Relaxed structures from a DFT study of the etch step (*Si)Si(OH)3 → *Si(OH) + Si(OH)2(g) (Si(OH)2 leaving) on Si(111), with one H on each top Si atom

They can include metastable forms, forms that only their symmetry keeps from distorting, and reference structures, such as a clean host or a free molecule. Many lattices were held, and may come from another functional. Learned potentials proposed many of the starting structures, and made any amorphous part.

A slab (20 H, 3 O and 55 Si atoms), relaxed in r2SCAN+rVV10 with the first 27 atoms held:
78
Lattice="11.531 0 0 -5.7655 9.9861 0 0 0 25" pbc="T T F"
H 1.922 1.11 6
H 5.765 1.11 6
H 9.609 1.11 6
H 0 4.438 6
H 3.844 4.438 6
H 7.687 4.438 6
H -1.922 7.767 6
H 1.922 7.767 6
H 5.766 7.767 6
Si 1.922 1.11 7.496
Si 5.765 1.11 7.496
Si 9.609 1.11 7.496
Si 0 4.438 7.496
Si 3.844 4.438 7.496
Si 7.687 4.438 7.496
Si -1.922 7.767 7.496
Si 1.922 7.767 7.496
Si 5.766 7.767 7.496
Si 0 0 8.28
Si 3.844 0 8.28
Si 7.687 0 8.28
Si -1.922 3.329 8.28
Si 1.922 3.329 8.28
Si 5.766 3.329 8.28
Si -3.844 6.657 8.28
Si 0 6.657 8.28
Si 3.844 6.657 8.28
Si 3.842 0 10.625
Si 7.689 -0.001 10.627
Si -1.922 3.329 10.628
Si 1.923 3.331 10.63
Si 5.764 3.331 10.629
Si 0.004 6.655 10.627
Si 3.844 6.653 10.631
Si 7.686 6.655 10.627
Si 5.764 9.985 10.628
Si 0.001 2.219 11.412
Si 3.843 2.216 11.413
Si 7.686 2.219 11.412
Si -1.92 5.549 11.412
Si 1.922 5.547 11.426
Si 5.768 5.547 11.424
Si -3.843 8.874 11.408
Si -0.001 8.876 11.405
Si 3.844 8.873 11.415
Si -0.004 2.224 13.762
Si 3.849 2.227 13.763
Si 7.689 2.218 13.762
Si -1.916 5.548 13.763
Si 5.76 5.545 13.778
Si 1.928 5.55 13.781
Si -3.847 8.864 13.757
Si 0.003 8.879 13.75
Si 3.844 8.873 13.766
Si 1.922 1.103 14.498
Si 5.767 1.106 14.521
Si 9.611 1.106 14.521
Si 0.004 4.44 14.533
Si 7.693 4.438 14.519
Si -1.916 7.77 14.518
Si 1.919 7.774 14.532
Si 5.764 7.765 14.536
Si 3.842 4.435 14.56
H 1.905 1.09 16.002
H 5.776 1.096 16.016
H 9.61 1.106 16.017
H -0.016 4.428 16.026
H 7.722 4.425 16.016
H -1.911 7.783 16.014
H 1.9 7.805 16.022
H 5.777 7.782 16.029
Si 3.858 4.382 16.911
H 3.05 2.275 17.073
O 2.655 5.391 17.364
O 3.702 2.854 17.482
O 5.236 4.955 17.583
H 5.972 4.341 17.654
H 2.612 5.638 18.293

A slab (20 H, 3 O and 55 Si atoms), relaxed in r2SCAN+rVV10 with the first 27 atoms held:
78
Lattice="11.531 0 0 -5.7655 9.9861 0 0 0 25" pbc="T T F"
H 1.922 1.11 6
H 5.765 1.11 6
H 9.609 1.11 6
H 0 4.438 6
H 3.844 4.438 6
H 7.687 4.438 6
H -1.922 7.767 6
H 1.922 7.767 6
H 5.766 7.767 6
Si 1.922 1.11 7.496
Si 5.765 1.11 7.496
Si 9.609 1.11 7.496
Si 0 4.438 7.496
Si 3.844 4.438 7.496
Si 7.687 4.438 7.496
Si -1.922 7.767 7.496
Si 1.922 7.767 7.496
Si 5.766 7.767 7.496
Si 0 0 8.28
Si 3.844 0 8.28
Si 7.687 0 8.28
Si -1.922 3.329 8.28
Si 1.922 3.329 8.28
Si 5.766 3.329 8.28
Si -3.844 6.657 8.28
Si 0 6.657 8.28
Si 3.844 6.657 8.28
Si 0 0.001 10.628
Si 3.842 0 10.627
Si 7.687 0.009 10.631
Si 1.923 3.322 10.628
Si 5.764 3.333 10.637
Si 9.602 3.324 10.631
Si -0.002 6.659 10.614
Si 3.852 6.659 10.629
Si 7.684 6.658 10.628
Si -0.002 2.219 11.417
Si 3.844 2.215 11.425
Si 7.681 2.223 11.445
Si -1.92 5.549 11.393
Si 1.922 5.549 11.379
Si 5.769 5.551 11.438
Si -3.844 8.877 11.416
Si 0.001 8.874 11.396
Si 3.843 8.879 11.413
Si -1.932 5.545 13.73
Si 1.907 5.551 13.715
Si -0.006 8.879 13.737
Si -0.003 2.221 13.769
Si 3.849 2.209 13.788
Si 7.68 2.227 13.81
Si 5.773 5.544 13.807
Si -3.845 8.875 13.769
Si 3.847 8.877 13.763
Si 1.917 1.108 14.534
Si 9.61 1.107 14.537
Si 3.822 4.438 14.494
Si -0.009 4.451 14.499
Si -1.917 7.758 14.506
Si 1.914 7.764 14.491
Si 5.764 7.772 14.543
Si 5.765 1.091 14.554
Si 7.703 4.448 14.568
H 5.762 0.936 16.04
H 1.913 1.105 16.032
H 9.63 1.093 16.033
H 0.001 4.477 15.996
H 7.855 4.524 16.048
H -1.905 7.749 16.002
H 1.911 7.734 15.992
H 5.757 7.796 16.037
O 3.496 4.513 16.224
H 3.058 5.3 16.597
Si 5.141 3.778 16.921
O 5.584 5.126 17.778
H 4.375 1.9 17.901
O 4.541 2.816 18.139
H 5.487 5.054 18.734
